Relaxed structures from a DFT study of interstitial H near the interface of SiO2 on Si(001) (model 2)

They can include metastable forms and reference structures, such as a clean host or a free molecule. Learned potentials proposed many of the starting structures, and made any amorphous part.

A periodic cell (H7O84Si167, net moment 1 μB), relaxed in r2SCAN:
258
Lattice="12.1738 0 0 0 12.1738 0 0.0833 -0.0539 29.9199" pbc="T T T"
H 12.115 8.193 0.054
Si 9.082 6.952 0.217
Si 6.984 10.765 0.54
O 7.881 7.972 0.632
Si 4.095 5.254 0.661
Si 0.939 0.418 0.829
O 8.574 5.59 0.93
O 3.853 6.806 1.046
H 3.523 1.254 1.066
Si 10.062 3.056 1.119
Si 11.174 7.754 1.102
O 2.05 11.431 1.133
Si 4.909 1.773 1.216
Si 0.028 4.114 1.228
Si 10.932 11.634 1.303
Si 7.33 8.847 1.936
O 2.987 9.108 1.866
Si 6.133 0.068 2.228
Si 1.14 2.344 2.294
Si 8.728 4.623 2.255
Si 4.728 3.769 2.366
Si 3.543 7.661 2.409
Si 9.905 1.167 2.462
Si 12.065 6.077 2.478
Si 10.999 9.641 2.488
Si 2.515 10.568 2.451
Si 6.73 4.28 3.537
Si 5.59 8.008 3.497
Si 7.927 0.665 3.637
Si 9.028 9.192 3.626
Si 4.343 11.502 3.624
Si 2.963 3.004 3.69
Si 1.81 6.684 3.713
Si 10.274 5.478 3.828
Si 0.648 10.228 3.838
Si 11.639 1.819 3.864
Si 6.122 6.134 4.892
Si 3.678 1.168 4.985
Si 7.303 2.484 4.987
Si 4.94 9.715 5.014
Si 8.492 10.999 5.02
Si 2.397 4.841 5.055
Si 9.643 7.359 5.058
Si 0.047 12.114 5.13
Si 10.965 3.664 5.155
Si 1.227 8.434 5.178
Si 4.293 5.484 6.312
Si 1.891 0.568 6.422
Si 5.488 1.833 6.356
Si 9.108 3.035 6.424
Si 7.854 6.702 6.402
Si 11.506 7.89 6.445
Si 3.108 9.097 6.408
Si 6.705 10.362 6.405
Si 10.337 11.54 6.407
Si 0.615 4.271 6.483
Si 6.098 0.013 7.744
Si 4.882 3.663 7.723
Si 9.737 1.196 7.761
Si 1.249 2.401 7.774
Si 8.5 4.873 7.765
Si 12.146 6.088 7.821
Si 3.681 7.272 7.753
Si 7.28 8.532 7.767
Si 10.942 9.732 7.786
Si 2.482 10.923 7.777
Si 7.924 0.581 9.115
Si 11.582 1.779 9.119
Si 3.068 3.038 9.12
Si 6.689 4.248 9.13
Si 1.836 6.714 9.128
Si 5.468 7.917 9.136
Si 9.109 9.119 9.126
Si 0.624 10.334 9.12
Si 4.293 11.572 9.124
Si 10.319 5.459 9.153
Si 3.667 1.204 10.493
Si 7.289 2.387 10.468
Si 10.942 3.599 10.467
Si 2.445 4.873 10.462
Si 6.1 6.098 10.478
Si 9.727 7.314 10.492
Si 1.226 8.535 10.511
Si 4.873 9.757 10.492
Si 8.529 10.944 10.494
Si 12.195 12.135 10.515
Si 9.117 2.957 11.817
Si 0.601 4.247 11.79
Si 4.276 5.479 11.819
Si 6.698 10.366 11.846
Si 1.86 0.563 11.876
Si 5.484 1.789 11.869
Si 7.912 6.726 11.855
Si 11.545 7.936 11.857
Si 3.046 9.183 11.867
Si 10.364 11.501 11.875
Si 1.25 2.437 13.14
Si 8.5 4.82 13.096
Si 12.123 6.066 13.131
Si 3.69 7.331 13.143
Si 9.711 1.132 13.214
Si 4.905 3.655 13.181
Si 7.352 8.597 13.222
Si 10.98 9.717 13.325
Si 2.432 10.941 13.349
Si 6.033 12.124 13.268
Si 1.803 6.731 14.379
Si 11.6 1.791 14.452
Si 3.082 3.034 14.503
Si 6.741 4.261 14.535
Si 10.271 5.423 14.467
Si 5.519 7.952 14.514
Si 7.869 0.514 14.603
Si 9.138 9.157 14.707
Si 0.602 10.34 14.765
Si 4.266 11.496 14.753
Si 2.539 4.974 15.696
Si 10.97 3.596 15.78
Si 6.354 6.197 15.82
Si 7.396 2.437 15.861
Si 9.402 7.105 15.875
Si 12.151 0.137 16.017
Si 3.666 1.277 15.963
Si 1.16 8.342 15.97
Si 4.857 9.563 16.116
Si 8.486 10.976 16.157
O 7.868 6.649 16.446
Si 0.605 4.482 16.955
Si 4.222 6.022 17.032
Si 11.488 7.284 17.125
Si 10.099 0.267 17.246
Si 5.56 1.978 17.204
Si 9.353 2.595 17.185
Si 1.793 0.904 17.343
Si 3.21 8.212 17.286
Si 6.745 9.949 17.544
O 12.123 5.853 17.614
O 5.304 3.317 18.096
H 2.161 11.952 18.24
O 6.013 0.838 18.267
Si 1.452 2.991 18.508
O 11.336 8.099 18.521
O 9.145 3.366 18.651
Si 4.257 4.392 18.703
O 2.995 8.518 18.896
O 2.876 3.601 19.05
Si 6.018 11.594 19.024
O 9.87 10.155 19.202
Si 7.278 8.378 19.342
O 8.83 7.821 19.411
Si 10.472 11.646 19.401
O 6.25 7.108 19.5
Si 10.23 8.632 19.544
O 4.527 11.351 19.633
O 0.462 2.898 19.797
O 12.044 11.651 19.86
O 4.866 4.922 20.109
Si 8.901 3.208 20.244
O 7.051 11.695 20.28
O 7.882 1.985 20.509
Si 2.93 8.313 20.499
H 7.07 9.186 20.567
O 9.642 0.078 20.661
Si 5.372 6.354 20.653
O 2.314 0.02 20.797
O 1.433 7.882 20.941
Si 8.111 0.473 21.027
O 10.303 2.892 20.985
O 8.238 4.504 20.969
O 4.067 7.26 21.003
O 10.956 8.63 20.982
Si 3.635 11.255 20.968
Si 11.888 2.728 21.205
O 3.215 9.724 21.221
Si 0.738 12.082 21.167
Si 12.184 7.873 21.71
O 0.143 1.278 21.78
O 11.709 6.333 21.796
O 6.303 5.993 21.944
O 4.515 11.707 22.241
O 0.145 3.814 22.309
Si 7.343 4.791 22.299
O 0.656 10.946 22.293
H 7.933 0.361 22.479
O 6.598 3.414 22.761
Si 12.028 5.257 22.944
O 0.098 8.59 23.176
Si 12.215 10.167 23.543
O 8.266 5.226 23.57
O 4.955 1.565 23.75
O 1.174 5.777 23.701
Si 4.564 0.005 23.774
O 10.706 10.728 23.774
O 10.844 5.275 24.032
Si 6.103 2.631 24.087
O 3.112 11.925 24.455
Si 9.437 4.783 24.601
O 5.67 11.386 24.632
O 9.546 3.16 24.702
O 8.176 10.66 24.711
O 7.319 1.836 24.837
O 0.946 10.446 24.867
O 3.265 5.282 25.035
O 5.677 6.326 24.969
O 6.335 8.873 24.955
Si 9.7 11.072 24.984
O 5.465 3.721 25.084
Si 1.673 5.43 25.18
O 9.661 0.513 25.258
Si 6.713 10.395 25.331
Si 8.831 1.905 25.41
Si 4.771 5.099 25.506
Si 2.364 10.937 25.484
O 1.037 3.988 25.606
Si 6.082 7.592 25.886
O 3.315 9.682 25.858
O 9.211 5.443 26.068
O 1.256 6.647 26.174
O 10.232 10.133 26.198
O 2.919 2.394 26.652
O 7.413 7.259 26.741
O 0.466 1.573 26.789
Si 1.399 2.929 26.781
O 4.867 7.882 26.913
O 2.078 11.657 26.907
O 8.8 2.236 27.001
O 6.697 10.563 26.964
O 4.756 5.136 27.124
H 3.657 2.74 27.165
Si 8.312 6.03 27.282
Si 3.744 8.976 27.263
O 12.052 8.571 27.486
Si 11.088 9.876 27.533
Si 0.883 0.249 27.649
Si 1.096 7.444 27.578
O 7.339 4.822 27.782
O 11.812 11.353 27.757
O 2.44 8.285 27.919
H 10.346 0.076 28.047
O 5.524 2.911 28.08
O 1.103 3.709 28.145
O 5.448 0.286 28.239
Si 5.804 4.512 28.17
O 4.43 10.037 28.285
Si 5.83 10.871 28.335
O 9.466 0.207 28.492
Si 8.88 1.823 28.53
O 9.197 6.59 28.521
O 0.897 6.294 28.712
O 9.984 9.804 28.741
Si 5.857 1.639 29.038
O 1.225 0.716 29.154
O 7.482 1.633 29.257
Si 1.298 4.807 29.3
O 9.841 2.751 29.396
O 5.496 5.127 29.618
O 2.882 4.744 29.706
Si 9.384 10.995 29.727

A periodic cell (H7O84Si167, charge -1), relaxed in r2SCAN:
258
Lattice="12.1738 0 0 0 12.1738 0 0.0833 -0.0539 29.9199" pbc="T T T"
H 12.173 8.139 0.069
Si 9.08 6.999 0.225
O 7.868 8.008 0.632
Si 7.036 10.83 0.57
Si 4.084 5.229 0.67
Si 0.865 0.365 0.811
H 3.572 1.28 1.01
O 8.579 5.654 0.982
Si 10.005 3.089 1.104
O 3.797 6.775 1.06
Si 11.18 7.777 1.097
Si 4.965 1.774 1.204
Si 0.008 4.095 1.23
O 2.014 11.414 1.151
Si 10.801 11.608 1.157
Si 7.298 8.899 1.914
O 2.966 9.097 1.906
Si 6.088 0.033 2.255
Si 1.108 2.311 2.285
Si 8.713 4.657 2.277
Si 9.881 1.145 2.402
Si 4.725 3.753 2.376
Si 3.52 7.642 2.419
Si 10.969 9.686 2.449
Si 12.044 6.074 2.467
Si 2.481 10.563 2.463
Si 5.582 7.996 3.488
Si 7.908 0.67 3.616
Si 6.713 4.29 3.555
Si 9.014 9.199 3.608
Si 4.3 11.509 3.644
Si 2.929 2.999 3.671
Si 1.776 6.679 3.717
Si 11.591 1.807 3.834
Si 10.27 5.486 3.847
Si 0.599 10.228 3.826
Si 6.098 6.139 4.909
Si 3.638 1.173 4.994
Si 7.291 2.478 4.987
Si 4.914 9.707 5.007
Si 8.476 11.006 5.005
Si 10.949 3.649 5.147
Si 2.374 4.834 5.05
Si 9.62 7.377 5.052
Si 0.013 12.119 5.116
Si 1.198 8.44 5.171
Si 5.465 1.834 6.349
Si 4.267 5.481 6.317
Si 1.852 0.575 6.422
Si 9.091 3.04 6.425
Si 7.837 6.711 6.406
Si 11.481 7.899 6.442
Si 3.083 9.095 6.404
Si 6.685 10.364 6.391
Si 10.312 11.546 6.402
Si 0.594 4.268 6.48
Si 6.076 0.013 7.734
Si 4.862 3.661 7.721
Si 9.719 1.199 7.763
Si 1.224 2.406 7.781
Si 8.482 4.879 7.765
Si 12.122 6.091 7.814
Si 3.657 7.275 7.75
Si 7.26 8.54 7.766
Si 10.92 9.741 7.786
Si 2.459 10.927 7.77
Si 7.901 0.587 9.111
Si 11.561 1.784 9.127
Si 3.048 3.04 9.12
Si 6.67 4.254 9.128
Si 1.811 6.716 9.124
Si 5.447 7.923 9.132
Si 9.09 9.127 9.126
Si 0.604 10.338 9.119
Si 4.272 11.576 9.117
Si 10.301 5.465 9.156
Si 3.651 1.206 10.496
Si 7.272 2.394 10.468
Si 10.926 3.606 10.471
Si 2.424 4.878 10.461
Si 6.083 6.106 10.478
Si 9.711 7.323 10.491
Si 1.208 8.539 10.509
Si 4.852 9.762 10.492
Si 8.51 10.951 10.494
Si 12.18 12.139 10.517
Si 9.1 2.965 11.82
Si 0.586 4.254 11.796
Si 4.257 5.488 11.819
Si 6.68 10.371 11.846
Si 1.846 0.568 11.881
Si 5.469 1.795 11.87
Si 7.897 6.735 11.853
Si 11.53 7.942 11.858
Si 3.029 9.19 11.87
Si 10.348 11.506 11.876
Si 1.236 2.444 13.144
Si 8.49 4.833 13.096
Si 12.112 6.076 13.138
Si 3.674 7.34 13.146
Si 9.697 1.138 13.214
Si 4.89 3.663 13.177
Si 7.338 8.603 13.223
Si 10.968 9.724 13.328
Si 6.021 12.13 13.268
Si 2.418 10.946 13.358
Si 1.79 6.744 14.39
Si 11.585 1.795 14.453
Si 3.071 3.041 14.504
Si 6.729 4.275 14.527
Si 10.26 5.432 14.473
Si 5.506 7.959 14.515
Si 7.856 0.52 14.604
Si 9.126 9.166 14.709
Si 0.587 10.347 14.776
Si 4.258 11.502 14.758
Si 2.534 4.984 15.697
Si 7.389 2.454 15.849
Si 10.961 3.601 15.779
Si 6.343 6.204 15.822
Si 9.393 7.116 15.883
Si 12.135 0.147 16.023
Si 3.658 1.287 15.967
Si 1.15 8.352 15.991
Si 4.855 9.566 16.124
Si 8.479 10.984 16.161
O 7.857 6.655 16.447
Si 0.602 4.48 16.951
Si 4.215 6.028 17.04
Si 11.478 7.287 17.148
Si 5.56 1.994 17.197
Si 9.341 2.606 17.186
Si 10.087 0.276 17.259
Si 1.784 0.91 17.345
Si 3.209 8.223 17.305
Si 6.751 9.941 17.549
O 12.113 5.847 17.607
O 5.303 3.32 18.11
O 6.051 0.84 18.222
H 2.144 11.946 18.228
Si 1.448 2.996 18.512
O 9.128 3.383 18.642
O 11.335 8.066 18.562
Si 4.257 4.399 18.714
O 3.015 8.531 18.914
O 2.875 3.607 19.047
Si 6.016 11.604 18.999
O 9.898 10.153 19.188
Si 7.286 8.383 19.371
Si 10.464 11.653 19.418
O 6.266 7.108 19.512
O 8.84 7.841 19.473
Si 10.251 8.641 19.588
O 4.503 11.392 19.56
O 0.456 2.915 19.791
O 12.033 11.677 19.876
O 4.859 4.94 20.116
Si 8.893 3.209 20.24
O 7.033 11.699 20.263
O 7.872 1.984 20.484
Si 2.965 8.35 20.526
H 7.046 9.205 20.58
O 9.614 0.061 20.671
Si 5.388 6.359 20.675
O 2.304 0.033 20.766
Si 3.652 11.308 20.93
Si 8.085 0.476 21.029
O 10.297 2.863 20.956
O 8.254 4.51 20.97
O 4.093 7.283 21.021
O 1.466 7.947 20.977
O 10.993 8.678 21.014
Si 11.881 2.744 21.204
O 3.286 9.767 21.22
Si 0.739 12.1 21.182
O 0.158 1.306 21.785
O 11.751 6.391 21.836
Si 12.223 7.931 21.764
O 6.326 5.988 21.951
O 4.566 11.834 22.14
O 0.112 3.853 22.285
Si 7.377 4.794 22.32
O 0.669 10.975 22.312
H 7.891 0.369 22.476
O 6.646 3.41 22.764
Si 12.049 5.287 22.967
O 0.153 8.643 23.225
O 8.308 5.241 23.573
Si 0.082 10.225 23.605
Si 4.659 0.024 23.706
O 1.228 5.743 23.699
O 5.012 1.592 23.78
O 10.741 10.75 23.833
Si 6.194 2.628 24.116
O 10.87 5.314 24.053
O 3.227 11.88 24.384
O 5.803 11.366 24.451
Si 9.469 4.798 24.629
O 9.589 3.18 24.711
O 7.408 1.803 24.81
O 3.336 5.099 24.949
O 6.348 8.864 24.914
O 1.023 10.542 24.892
O 8.248 10.631 24.881
O 5.657 6.332 24.993
O 5.634 3.732 25.135
Si 9.774 11.086 25.097
Si 1.76 5.327 25.155
O 9.73 0.534 25.275
Si 6.721 10.383 25.329
Si 8.898 1.916 25.454
Si 4.818 5.053 25.53
Si 2.462 11.001 25.499
O 1.035 3.93 25.578
Si 6.096 7.607 25.884
O 3.325 9.706 25.929
O 9.233 5.464 26.085
O 1.448 6.534 26.181
O 10.392 10.158 26.261
O 2.957 2.518 26.558
O 7.455 7.299 26.705
O 0.472 1.507 26.805
H 3.303 1.661 26.823
Si 1.387 2.866 26.754
O 2.314 11.903 26.841
O 4.914 7.921 26.94
O 6.455 10.56 26.919
O 8.815 2.288 27.016
O 4.756 5.131 27.139
Si 8.326 6.07 27.289
Si 3.763 8.975 27.323
O 12.107 8.378 27.376
Si 11.289 9.778 27.548
Si 1.179 7.338 27.561
Si 0.981 0.201 27.66
O 0.101 11.047 27.734
O 7.334 4.899 27.796
O 2.486 8.216 27.95
O 5.658 2.913 28.108
O 1.104 3.645 28.127
H 8.399 10.837 28.147
Si 5.817 4.514 28.182
O 5.38 0.303 28.281
O 4.37 10.027 28.396
Si 5.771 10.881 28.394
Si 9.016 1.775 28.53
O 9.2 6.625 28.538
O 9.866 0.413 28.57
O 0.941 6.214 28.711
O 10.323 9.731 28.833
Si 5.963 1.627 29.035
O 1.276 0.713 29.165
O 7.57 1.471 29.197
Si 1.308 4.725 29.293
Si 9.377 11.095 29.253
O 9.698 2.947 29.416
O 5.481 5.131 29.631
O 2.878 4.658 29.748

A periodic cell (H7O84Si167, charge -1), relaxed in r2SCAN:
258
Lattice="12.1738 0 0 0 12.1738 0 0.0833 -0.0539 29.9199" pbc="T T T"
H 12.153 8.134 0.107
Si 9.065 6.933 0.214
Si 7.012 10.746 0.542
O 7.858 7.939 0.65
Si 4.14 5.208 0.678
Si 0.914 0.352 0.8
Si 10.042 2.968 1.023
O 8.575 5.585 0.971
H 3.588 1.248 1.077
O 3.849 6.758 1.05
Si 11.164 7.711 1.107
O 2.046 11.389 1.134
Si 4.975 1.78 1.203
Si 0.018 4.035 1.203
Si 10.892 11.583 1.236
Si 7.307 8.834 1.927
O 2.983 9.066 1.891
Si 6.154 0.046 2.215
Si 8.735 4.547 2.221
Si 1.127 2.281 2.288
Si 9.913 1.115 2.441
Si 4.756 3.742 2.396
Si 3.533 7.611 2.406
Si 2.511 10.536 2.446
Si 12.047 6.008 2.456
Si 10.986 9.616 2.47
Si 5.585 7.969 3.496
Si 7.936 0.64 3.632
Si 6.752 4.244 3.552
Si 9.021 9.158 3.618
Si 4.35 11.48 3.603
Si 2.951 2.974 3.666
Si 1.786 6.637 3.695
Si 10.271 5.408 3.82
Si 0.631 10.193 3.822
Si 11.63 1.774 3.854
Si 6.13 6.103 4.897
Si 3.669 1.139 4.971
Si 7.312 2.446 4.999
Si 2.387 4.805 5.044
Si 9.631 7.313 5.033
Si 4.932 9.69 5.001
Si 8.487 10.967 5.013
Si 0.035 12.077 5.12
Si 10.967 3.611 5.156
Si 1.216 8.398 5.158
Si 5.48 1.803 6.348
Si 4.285 5.453 6.303
Si 1.882 0.54 6.409
Si 9.109 3.006 6.433
Si 7.853 6.681 6.405
Si 11.492 7.859 6.423
Si 3.096 9.068 6.393
Si 6.694 10.337 6.397
Si 10.327 11.512 6.402
Si 0.611 4.24 6.48
Si 6.085 -0.014 7.737
Si 4.875 3.635 7.714
Si 3.673 7.248 7.739
Si 9.732 1.165 7.765
Si 1.243 2.373 7.769
Si 8.494 4.85 7.766
Si 12.134 6.063 7.81
Si 7.272 8.511 7.765
Si 10.929 9.7 7.776
Si 2.472 10.895 7.766
Si 7.909 0.563 9.111
Si 11.576 1.756 9.118
Si 3.059 3.017 9.114
Si 6.679 4.229 9.125
Si 1.823 6.694 9.115
Si 5.455 7.897 9.129
Si 9.099 9.102 9.123
Si 0.611 10.31 9.11
Si 4.278 11.55 9.118
Si 10.312 5.442 9.153
Si 3.656 1.184 10.493
Si 7.279 2.371 10.466
Si 10.935 3.58 10.463
Si 2.431 4.854 10.454
Si 6.089 6.081 10.476
Si 9.717 7.3 10.488
Si 1.214 8.514 10.504
Si 4.858 9.737 10.489
Si 8.516 10.928 10.491
Si 12.185 12.113 10.509
Si 9.107 2.946 11.814
Si 0.589 4.234 11.789
Si 4.26 5.467 11.815
Si 6.683 10.353 11.842
Si 1.845 0.552 11.876
Si 5.473 1.776 11.867
Si 7.902 6.716 11.85
Si 11.532 7.925 11.854
Si 3.03 9.17 11.866
Si 10.352 11.489 11.871
Si 1.233 2.427 13.145
Si 8.49 4.812 13.091
Si 12.107 6.054 13.129
Si 3.672 7.319 13.141
Si 9.703 1.123 13.212
Si 4.888 3.643 13.176
Si 7.341 8.587 13.219
Si 10.965 9.709 13.325
Si 2.414 10.932 13.348
Si 6.024 12.114 13.264
Si 1.782 6.725 14.378
Si 11.583 1.788 14.463
Si 3.066 3.027 14.504
Si 6.726 4.26 14.523
Si 10.257 5.414 14.47
Si 5.504 7.95 14.505
Si 7.862 0.507 14.597
Si 9.12 9.159 14.711
Si 4.25 11.495 14.746
Si 0.581 10.341 14.768
Si 2.519 4.97 15.695
Si 7.389 2.437 15.841
Si 10.948 3.59 15.795
Si 6.333 6.194 15.813
Si 9.385 7.102 15.872
Si 12.131 0.137 16.03
Si 3.648 1.272 15.968
Si 1.137 8.34 15.966
Si 4.845 9.567 16.102
Si 8.476 10.983 16.167
O 7.85 6.642 16.431
Si 0.59 4.474 16.965
Si 4.197 6.034 17.024
Si 11.466 7.284 17.135
Si 5.555 1.988 17.185
Si 9.321 2.594 17.205
Si 10.088 0.271 17.275
Si 3.191 8.232 17.276
Si 1.777 0.901 17.358
Si 6.72 9.973 17.537
O 12.107 5.852 17.606
O 5.298 3.341 18.051
O 6.041 0.867 18.244
H 2.147 11.941 18.244
Si 1.439 2.991 18.532
O 11.304 8.095 18.523
O 9.072 3.357 18.657
Si 4.25 4.4 18.687
O 2.98 8.575 18.869
O 2.88 3.594 19.027
Si 6.018 11.629 19.022
O 9.887 10.18 19.187
Si 7.247 8.403 19.329
O 6.207 7.14 19.43
O 8.802 7.86 19.399
Si 10.483 11.665 19.445
Si 10.213 8.653 19.556
O 4.529 11.436 19.636
O 0.472 2.921 19.825
O 12.057 11.686 19.885
O 4.866 4.94 20.078
O 7.09 11.694 20.232
Si 8.869 3.211 20.271
Si 2.916 8.372 20.481
O 7.863 1.986 20.562
Si 5.346 6.39 20.608
H 7.016 9.197 20.556
O 9.638 0.091 20.686
O 2.333 0.049 20.834
O 10.297 2.881 20.938
O 4.023 7.269 20.94
O 1.411 7.996 20.914
O 8.233 4.527 20.978
O 10.927 8.655 20.988
Si 3.671 11.305 21.003
Si 8.101 0.464 21.07
Si 11.871 2.738 21.23
O 3.281 9.758 21.201
Si 0.754 12.09 21.217
O 11.771 6.375 21.747
Si 12.18 7.938 21.728
O 0.156 1.3 21.799
O 6.295 6.077 21.881
O 0.075 3.851 22.317
Si 7.316 4.872 22.293
O 0.686 10.931 22.303
O 4.593 11.716 22.253
H 7.871 0.302 22.5
O 6.538 3.521 22.741
Si 11.988 5.312 22.932
O 0.085 8.625 23.191
O 8.198 5.382 23.553
Si 12.232 10.207 23.612
O 4.965 1.613 23.706
O 1.124 5.774 23.73
Si 4.689 0.028 23.796
O 10.802 10.862 23.87
O 10.77 5.422 23.963
Si 6.019 2.764 24.084
O 3.258 11.902 24.488
O 9.399 0.674 24.566
O 9.477 3.298 24.581
Si 9.384 4.897 24.559
O 5.869 11.481 24.616
O 1.087 10.431 24.849
O 7.202 2.118 24.952
O 5.27 3.856 24.986
O 5.603 6.46 24.983
O 6.397 8.969 25.007
O 3.17 5.429 25.106
Si 8.803 1.972 25.229
Si 1.577 5.408 25.222
O 8.358 10.711 25.175
Si 9.92 11.282 25.221
Si 4.686 5.236 25.514
Si 6.828 10.475 25.453
Si 2.458 10.953 25.515
O 0.986 3.932 25.597
Si 6.102 7.686 25.918
O 3.389 9.696 25.935
O 9.204 5.494 26.055
O 10.481 9.794 26.077
O 1.102 6.557 26.253
H 10.558 12.065 26.288
O 2.926 2.396 26.497
Si 1.396 2.846 26.742
O 0.459 1.504 26.815
O 7.418 7.274 26.756
O 8.983 2.118 26.855
O 2.155 11.718 26.903
O 4.951 7.961 27.019
H 3.652 2.619 27.091
O 4.731 5.228 27.133
O 6.548 10.575 27.07
Si 8.289 6.027 27.27
Si 3.753 8.976 27.342
Si 11.126 9.746 27.514
Si 0.862 0.148 27.656
O 7.304 4.803 27.726
Si 1.096 7.355 27.658
O 12.043 8.402 27.708
O 2.471 8.184 27.911
O 12.017 11.09 27.872
O 5.366 2.945 28.048
O 1.208 3.635 28.132
Si 5.766 4.526 28.132
O 5.36 0.307 28.339
Si 8.921 1.694 28.388
O 4.332 10.038 28.439
Si 5.726 10.886 28.431
O 9.288 0.126 28.505
O 9.165 6.535 28.543
O 9.954 9.744 28.7
O 1.007 6.204 28.816
Si 5.855 1.706 28.988
O 7.458 1.836 29.063
O 1.222 0.691 29.157
O 9.861 2.631 29.333
Si 1.364 4.695 29.314
Si 9.387 11.04 29.534
O 5.521 5.107 29.618
O 2.924 4.602 29.803
